Relaxed point defects in PtS (P42/m)

Each is one defect in a periodic cell, named by the atoms that it adds and removes. Nearby atoms may have rearranged, and its site needn't be the most stable one. Unless it was free, the lattice is the bulk crystal's, which may come from another functional.

One S vacancy (Pt32S31, charge +1, atomic moments summing to 0.9 μB), loosely relaxed in r2SCAN:
63
Lattice="6.4501 6.4501 -6.6161 6.4501 -6.4501 -6.6161 -6.4501 6.4501 -6.6161" pbc="T T T"
Pt 8.086 3.451 -16.563
S 1.99 5.209 -15.043
S 4.476 7.689 -15.037
S 7.696 1.997 -14.756
S 5.2 4.472 -14.737
Pt 3.007 1.696 -13.259
Pt 9.478 1.662 -13.243
Pt 6.445 3.228 -13.241
Pt 3.401 4.784 -13.239
Pt 3.033 8.103 -13.237
Pt 0.089 3.141 -13.144
Pt -0.009 0.055 -11.741
S 7.687 1.98 -11.74
S -1.209 4.447 -11.71
S 5.195 4.468 -11.737
S 1.245 8.442 -11.733
S -1.255 10.943 -11.747
Pt 6.425 0.009 -11.558
Pt 0.003 6.451 -11.566
S 1.952 -1.199 -11.478
S 10.93 1.26 -11.47
S 8.415 -1.247 -11.426
S 4.428 1.28 -11.45
S 1.962 5.171 -11.446
S 4.461 7.699 -11.422
Pt 3.164 0.054 -9.954
Pt 8.097 -3.034 -9.904
Pt 9.687 0.005 -9.941
Pt -1.602 3.018 -9.926
Pt 4.783 3.035 -9.934
Pt 1.623 3.404 -9.939
Pt 8.101 3.411 -9.93
Pt 3.217 6.424 -9.935
Pt -3.218 6.452 -9.926
Pt -1.653 9.504 -9.937
S 1.997 -1.242 -8.422
S 4.458 1.237 -8.426
S -4.457 5.194 -8.42
S 1.962 5.191 -8.45
S -2.002 7.711 -8.417
S 4.462 7.684 -8.417
Pt -0.01 6.451 -8.258
Pt 0.008 0.002 -8.242
Pt 6.453 -0.026 -8.242
S 7.709 -4.475 -8.068
S 5.269 -2.05 -8.056
S 1.249 1.998 -8.112
S 7.687 1.973 -8.12
S -1.244 4.459 -8.107
S 5.185 4.465 -8.122
Pt 3.457 -1.689 -6.61
Pt 3.037 1.665 -6.615
Pt -0.002 3.229 -6.598
Pt 6.439 3.23 -6.619
Pt -3.04 4.789 -6.615
Pt 3.387 4.782 -6.633
S 1.251 1.986 -5.102
S -1.26 4.471 -5.091
Pt 0.002 -0.001 -4.957
S 1.999 -1.254 -4.822
S 4.471 1.254 -4.815
Pt -1.631 3.015 -3.277
Pt 0.007 0 -1.598

One Pt vacancy (Pt31S32, charge -2), relaxed in r2SCAN:
63
Lattice="6.4501 6.4501 -6.6161 6.4501 -6.4501 -6.6161 -6.4501 6.4501 -6.6161" pbc="T T T"
Pt 8.126 3.419 -16.57
S 1.992 5.213 -15.054
S 4.477 7.704 -15.065
S 7.689 1.989 -14.756
S 5.189 4.465 -14.771
Pt 6.433 3.226 -13.253
Pt 3.048 1.681 -13.215
Pt 9.458 1.686 -13.212
Pt 0.017 3.213 -13.218
Pt 3.413 4.808 -13.249
Pt 3.042 8.108 -13.25
S 1.278 1.983 -11.699
S 7.68 1.995 -11.739
S -1.251 4.464 -11.743
S 5.195 4.473 -11.74
S 1.25 8.44 -11.743
S -1.278 10.922 -11.698
Pt 6.451 0.003 -11.577
Pt -0.001 6.453 -11.577
S 1.967 -1.263 -11.473
S 10.933 1.266 -11.473
S 8.437 -1.247 -11.428
S 4.464 1.251 -11.427
S 1.995 5.229 -11.439
S 4.474 7.707 -11.436
Pt 3.213 -0.015 -9.953
Pt 9.692 0.018 -9.954
Pt -1.674 3.034 -9.953
Pt 1.69 3.464 -9.963
Pt -1.689 9.44 -9.962
Pt 8.108 -3.032 -9.92
Pt 4.794 3.036 -9.919
Pt 8.099 3.419 -9.925
Pt 3.232 6.47 -9.924
S 1.978 -1.251 -8.451
S 4.464 1.241 -8.435
S -4.465 5.192 -8.4
S 1.989 5.226 -8.413
S -1.984 7.677 -8.412
S 4.469 7.711 -8.4
Pt 0.002 0 -8.27
Pt 6.452 0.001 -8.269
Pt 0.003 6.451 -8.268
S 1.265 1.987 -8.156
S 7.71 -4.471 -8.099
S 5.211 -1.988 -8.117
S 7.695 1.99 -8.117
S -1.234 4.464 -8.14
S 5.197 4.476 -8.098
Pt 3.41 -1.655 -6.634
Pt 3.039 1.646 -6.633
Pt 0.018 3.226 -6.636
Pt 6.435 3.24 -6.601
Pt -3.006 4.766 -6.596
Pt 3.405 4.773 -6.6
S 1.255 1.98 -5.124
S -1.23 4.46 -5.123
Pt 0 0.002 -4.97
S 1.976 -1.255 -4.821
S 4.453 1.225 -4.821
Pt 3.22 -0.017 -3.307
Pt -1.647 3.034 -3.309
Pt 0.002 0.002 -1.66

One interstitial S atom (Pt32S33, charge -2), relaxed in r2SCAN:
65
Lattice="6.4501 6.4501 -6.6161 6.4501 -6.4501 -6.6161 -6.4501 6.4501 -6.6161" pbc="T T T"
Pt 6.44 6.455 -18.252
Pt 8.131 3.473 -16.554
Pt 3.234 6.405 -16.533
S 1.984 5.189 -15.012
S 4.469 7.667 -15.029
Pt 6.444 6.442 -14.855
S 7.715 2.013 -14.823
S 5.207 4.462 -14.738
S 5.735 0.243 -13.23
Pt 9.438 1.635 -13.232
Pt 2.958 1.738 -13.232
Pt 6.433 3.199 -13.233
Pt 3.421 4.797 -13.234
Pt 3.042 8.106 -13.233
Pt 0.019 9.688 -13.231
S -1.247 10.935 -11.755
S 1.21 1.99 -11.736
S -1.291 4.447 -11.719
S 5.203 4.465 -11.728
S 1.27 8.446 -11.729
S 7.714 2.014 -11.642
Pt -0.012 6.446 -11.605
Pt 6.441 6.444 -11.611
S 1.985 -1.21 -11.454
S 10.887 1.194 -11.467
S 1.981 5.19 -11.457
S 8.446 -1.303 -11.396
S 4.465 7.668 -11.434
S 4.369 1.356 -11.334
Pt 6.482 -0.023 -11.126
Pt -1.684 9.519 -9.979
Pt 8.122 -3.049 -9.906
Pt 3.188 0.032 -9.896
Pt -1.683 2.947 -9.947
Pt 4.769 3.071 -9.87
Pt 1.673 3.403 -9.945
Pt 8.133 3.472 -9.913
Pt 3.233 6.405 -9.933
Pt 0.033 6.423 -8.718
S 1.999 5.146 -8.454
S -2.077 7.803 -8.514
S 1.974 -1.244 -8.401
S 4.456 1.265 -8.379
S -4.464 5.239 -8.397
S 4.438 7.644 -8.381
Pt 6.441 -0.005 -8.242
S -1.281 4.391 -8.221
Pt 6.441 6.453 -8.216
S 7.663 -4.462 -8.115
S 5.161 -2.003 -8.131
S 1.23 1.989 -8.123
S 7.723 1.996 -8.12
S 5.206 4.484 -8.092
Pt 6.411 -3.222 -6.618
Pt 3.398 -1.673 -6.617
Pt 3.006 1.664 -6.617
Pt -0.018 3.237 -6.617
Pt -3.025 4.804 -6.617
Pt 3.405 4.789 -6.616
S 1.228 1.99 -5.112
S -1.284 4.393 -5.013
S 4.453 1.263 -4.853
S 1.971 -1.244 -4.834
Pt 3.188 0.031 -3.336
Pt -1.685 2.948 -3.286

One interstitial S atom (Pt32S33, charge -1, atomic moments summing to 0.8 μB), loosely relaxed in r2SCAN:
65
Lattice="6.4501 6.4501 -6.6161 6.4501 -6.4501 -6.6161 -6.4501 6.4501 -6.6161" pbc="T T T"
Pt 6.44 6.451 -18.233
Pt 8.138 3.463 -16.553
Pt 3.232 6.406 -16.535
S 1.981 5.183 -15.02
S 4.466 7.67 -15.034
Pt 6.441 6.444 -14.861
S 7.722 2.014 -14.815
S 5.207 4.464 -14.735
S 5.702 0.307 -13.234
Pt 9.446 1.631 -13.233
Pt 2.962 1.734 -13.233
Pt 6.436 3.203 -13.233
Pt 3.417 4.793 -13.233
Pt 3.04 8.091 -13.232
Pt 0.02 9.676 -13.232
S -1.24 10.933 -11.757
S 1.208 1.99 -11.737
S 7.721 2.015 -11.65
S -1.29 4.453 -11.72
S 5.204 4.467 -11.73
S 1.274 8.442 -11.726
Pt -0.005 6.447 -11.586
Pt 6.439 6.446 -11.591
S 10.89 1.198 -11.462
S 8.456 -1.309 -11.401
S 1.982 -1.213 -11.447
S 1.977 5.182 -11.448
S 4.463 7.67 -11.43
S 4.358 1.357 -11.32
Pt 6.486 -0.026 -11.165
Pt -1.679 9.525 -9.975
Pt 8.12 -3.052 -9.911
Pt 3.187 0.03 -9.892
Pt -1.681 2.955 -9.946
Pt 4.773 3.076 -9.874
Pt 1.669 3.397 -9.94
Pt 8.137 3.463 -9.913
Pt 3.232 6.405 -9.931
Pt 0.035 6.42 -8.687
S -2.09 7.806 -8.529
S 1.969 -1.248 -8.404
S 4.458 1.268 -8.385
S 2.007 5.14 -8.45
S -4.467 5.237 -8.404
S 4.443 7.648 -8.387
Pt 6.448 -0.003 -8.272
S -1.285 4.394 -8.215
Pt 6.441 6.45 -8.222
S 7.66 -4.46 -8.114
S 5.163 -1.997 -8.131
S 1.23 1.987 -8.117
S 7.727 1.992 -8.123
S 5.214 4.481 -8.091
Pt 6.408 -3.22 -6.617
Pt 3.395 -1.668 -6.617
Pt 3.013 1.662 -6.616
Pt -0.023 3.238 -6.617
Pt -3.035 4.798 -6.617
Pt 3.414 4.781 -6.617
S 1.228 1.988 -5.117
S -1.288 4.396 -5.019
S 1.966 -1.248 -4.831
S 4.455 1.267 -4.846
Pt 3.186 0.029 -3.341
Pt -1.681 2.955 -3.288

One interstitial Pt atom (Pt33S32, charge +4), loosely relaxed in r2SCAN:
65
Lattice="6.4501 6.4501 -6.6161 6.4501 -6.4501 -6.6161 -6.4501 6.4501 -6.6161" pbc="T T T"
Pt 8.152 3.459 -16.59
S 4.497 7.721 -15.059
S 2.016 5.226 -14.984
S 7.748 2.036 -14.82
S 5.188 4.53 -14.78
Pt 9.496 1.662 -13.251
Pt 6.506 3.34 -13.299
Pt 3.01 1.726 -13.219
Pt 3.436 4.847 -13.229
Pt 3.065 8.113 -13.236
Pt 0.005 9.716 -13.217
Pt 6.028 0.846 -12.501
S 7.793 2.154 -11.783
S 1.211 2.011 -11.741
S -1.257 4.494 -11.743
S 5.224 4.539 -11.737
S 1.27 8.46 -11.747
S -1.266 10.957 -11.732
Pt 0.004 0.024 -11.575
Pt 0.006 6.48 -11.592
S 2.017 -1.202 -11.465
S 8.435 -1.273 -11.352
S 10.91 1.251 -11.439
S 4.285 1.519 -11.354
S 1.978 5.216 -11.439
S 4.461 7.642 -11.429
Pt 6.196 -0.868 -10.648
Pt -1.653 3.047 -9.961
Pt 1.663 3.425 -9.953
Pt 8.157 -3.037 -9.902
Pt 3.357 0.013 -9.947
Pt 9.64 0.043 -9.917
Pt 4.765 3.156 -9.877
Pt 8.109 3.455 -9.922
Pt 3.221 6.434 -9.922
Pt -1.679 9.53 -9.947
S 2.028 -1.227 -8.46
S -1.997 7.758 -8.468
S 4.524 1.307 -8.381
S 1.983 5.194 -8.441
S -4.472 5.266 -8.443
Pt 0.027 6.479 -8.403
S 4.473 7.68 -8.409
Pt 0.042 0.025 -8.34
S 1.317 1.972 -8.174
S -1.226 4.481 -8.189
S 7.681 -4.46 -8.122
S 5.191 -1.978 -8.093
Pt 6.503 0.047 -8.147
S 7.739 2.047 -8.093
S 5.205 4.529 -8.054
Pt 0.015 3.169 -6.696
Pt -3.028 4.825 -6.676
Pt 6.44 -3.205 -6.624
Pt 3.412 -1.619 -6.62
Pt 3.065 1.654 -6.629
Pt 3.361 4.831 -6.611
S -1.376 4.165 -5.267
S 1.272 1.99 -5.14
Pt 0.023 0.029 -4.96
S 1.995 -1.205 -4.817
S 4.475 1.282 -4.824
Pt 3.229 0.043 -3.326
Pt -1.703 2.971 -3.348
Pt -0.003 0.022 -1.634

One interstitial Pt atom (Pt33S32, charge +2), relaxed in r2SCAN:
65
Lattice="6.4501 6.4501 -6.6161 6.4501 -6.4501 -6.6161 -6.4501 6.4501 -6.6161" pbc="T T T"
Pt 8.145 3.429 -16.537
Pt 3.294 6.423 -16.498
S 2.01 5.185 -15.008
S 4.509 7.717 -15.015
S 7.754 1.974 -14.771
S 5.244 4.464 -14.71
Pt 9.509 1.63 -13.222
Pt 2.76 1.881 -13.165
Pt 6.484 3.164 -13.198
Pt 3.444 4.815 -13.216
Pt 3.086 8.117 -13.217
Pt 0.068 9.675 -13.226
Pt 5.18 0.794 -13.071
S 7.774 1.941 -11.651
S 1.045 2.06 -11.698
S -1.289 4.52 -11.706
S 5.233 4.486 -11.717
S 1.299 8.441 -11.719
S -1.177 10.919 -11.745
Pt -0.004 0.01 -11.586
Pt 0.019 6.472 -11.561
S 8.646 -1.366 -11.363
S 2.011 -1.22 -11.427
S 10.921 1.236 -11.409
S 1.993 5.209 -11.426
S 4.505 7.709 -11.417
Pt 6.731 -0.136 -11.341
S 4.053 1.523 -11.317
Pt 8.143 -3.072 -9.914
Pt 3.179 0.043 -9.886
Pt -1.656 3.041 -9.913
Pt 4.786 3.111 -9.885
Pt 1.629 3.431 -9.917
Pt 8.158 3.422 -9.899
Pt 3.265 6.439 -9.93
Pt -1.626 9.526 -9.948
Pt 0.071 6.437 -8.509
S -2.054 7.776 -8.545
S 1.986 -1.263 -8.401
S 4.492 1.285 -8.401
S -4.419 5.232 -8.394
S 2.066 5.169 -8.434
S 4.478 7.685 -8.415
Pt 6.481 0.02 -8.292
Pt 0.027 0 -8.245
S -1.171 4.469 -8.154
S 7.567 -4.423 -8.143
S 5.167 -1.922 -8.147
S 1.265 1.984 -8.113
S 7.757 1.986 -8.108
S 5.28 4.479 -8.093
Pt 6.332 -3.162 -6.625
Pt 3.394 -1.624 -6.607
Pt 3.058 1.664 -6.616
Pt 0.046 3.236 -6.608
Pt 3.483 4.774 -6.614
Pt -2.901 4.883 -6.589
S 1.271 1.974 -5.116
Pt 0.026 0.001 -4.968
S -1.126 4.467 -5.039
S 1.983 -1.262 -4.808
S 4.481 1.277 -4.831
Pt 3.208 0.019 -3.332
Pt -1.645 3.036 -3.301
Pt 0.011 0.005 -1.641

One interstitial Pt atom (Pt33S32, charge +3, atomic moments summing to 0.9 μB), relaxed in r2SCAN:
65
Lattice="6.4501 6.4501 -6.6161 6.4501 -6.4501 -6.6161 -6.4501 6.4501 -6.6161" pbc="T T T"
Pt 8.154 3.461 -16.584
S 4.497 7.72 -15.065
S 2.019 5.221 -14.986
S 7.751 2.037 -14.81
S 5.205 4.527 -14.776
Pt 9.506 1.673 -13.256
Pt 6.508 3.324 -13.286
Pt 2.997 1.737 -13.221
Pt 3.448 4.85 -13.232
Pt 3.069 8.115 -13.241
Pt 0.014 9.721 -13.218
Pt 5.986 0.799 -12.519
S 7.796 2.13 -11.766
S 1.205 2.012 -11.741
S -1.257 4.499 -11.743
S 5.234 4.53 -11.738
S 1.279 8.464 -11.747
S -1.265 10.954 -11.732
Pt 0.001 0.022 -11.582
Pt 0.01 6.485 -11.593
S 2.016 -1.199 -11.461
S 8.412 -1.269 -11.352
S 10.907 1.251 -11.439
S 4.285 1.515 -11.366
S 1.982 5.214 -11.447
S 4.465 7.635 -11.433
Pt 6.14 -0.872 -10.603
Pt -1.66 3.048 -9.964
Pt 1.658 3.43 -9.955
Pt 8.148 -3.041 -9.905
Pt 3.349 0.02 -9.943
Pt 9.636 0.041 -9.917
Pt 4.775 3.15 -9.883
Pt 8.113 3.481 -9.925
Pt 3.223 6.428 -9.927
Pt -1.661 9.531 -9.945
S 2.031 -1.225 -8.458
S -1.994 7.765 -8.466
S 4.528 1.31 -8.38
S 1.989 5.192 -8.44
S -4.465 5.274 -8.439
Pt 0.033 6.48 -8.405
S 4.471 7.671 -8.411
Pt 0.043 0.026 -8.342
S 1.317 1.978 -8.175
S -1.226 4.482 -8.192
S 7.676 -4.458 -8.126
S 5.187 -1.982 -8.096
Pt 6.508 0.049 -8.136
S 7.744 2.052 -8.101
S 5.209 4.527 -8.058
Pt 0.016 3.176 -6.694
Pt -3.024 4.837 -6.673
Pt 6.435 -3.204 -6.626
Pt 3.411 -1.621 -6.621
Pt 3.064 1.662 -6.63
Pt 3.366 4.823 -6.608
S -1.38 4.165 -5.258
S 1.271 1.995 -5.14
Pt 0.028 0.027 -4.967
S 2.003 -1.2 -4.817
S 4.481 1.29 -4.826
Pt 3.233 0.051 -3.328
Pt -1.71 2.955 -3.346
Pt 0 0.02 -1.641

One interstitial Pt atom (Pt33S32, charge +1, atomic moments summing to 0.9 μB), loosely relaxed in r2SCAN:
65
Lattice="6.4501 6.4501 -6.6161 6.4501 -6.4501 -6.6161 -6.4501 6.4501 -6.6161" pbc="T T T"
Pt 8.148 3.427 -16.542
Pt 3.293 6.417 -16.489
S 2.006 5.182 -15.004
S 4.504 7.715 -15.01
S 7.772 1.975 -14.776
S 5.23 4.451 -14.722
Pt 9.524 1.632 -13.222
Pt 6.487 3.172 -13.213
Pt 3.438 4.805 -13.213
Pt 3.082 8.116 -13.22
Pt 0.078 9.682 -13.229
Pt 5.104 0.84 -13.135
Pt 2.721 1.903 -13.053
S 7.77 1.938 -11.681
S 0.998 2.079 -11.651
S -1.3 4.525 -11.703
S 5.23 4.481 -11.72
S 1.302 8.436 -11.724
S -1.171 10.927 -11.745
Pt 0.026 6.468 -11.569
Pt -0.013 0.017 -11.544
S 8.619 -1.359 -11.351
S 2.009 -1.213 -11.426
Pt 6.697 -0.123 -11.44
S 10.909 1.233 -11.398
S 1.997 5.208 -11.412
S 4.5 7.714 -11.419
S 4.097 1.5 -11.287
Pt -1.612 9.516 -9.973
Pt 8.154 -3.08 -9.893
Pt 3.177 0.035 -9.87
Pt -1.665 3.038 -9.908
Pt 4.794 3.114 -9.869
Pt 1.63 3.434 -9.893
Pt 8.157 3.415 -9.911
Pt 3.276 6.441 -9.922
S -1.939 7.708 -8.638
Pt 0.108 6.43 -8.524
S 1.972 -1.271 -8.4
S 4.49 1.285 -8.395
S -4.417 5.238 -8.414
S 2.087 5.168 -8.408
S 4.495 7.697 -8.418
Pt 6.475 0.022 -8.289
S 5.167 -1.919 -8.15
Pt 0.015 -0.008 -8.228
S -1.169 4.465 -8.154
S 7.596 -4.418 -8.107
S 1.257 1.978 -8.107
S 7.756 1.984 -8.115
S 5.29 4.492 -8.089
Pt 6.318 -3.158 -6.616
Pt 3.385 -1.625 -6.613
Pt 3.053 1.661 -6.62
Pt 0.044 3.231 -6.605
Pt 3.505 4.782 -6.599
Pt -2.917 4.887 -6.605
S 1.271 1.973 -5.104
S -1.144 4.477 -5.065
Pt 0.016 0 -4.949
S 4.488 1.273 -4.863
S 1.965 -1.267 -4.819
Pt 3.22 0.003 -3.363
Pt -1.642 3.046 -3.307
Pt 0.025 0.019 -1.617
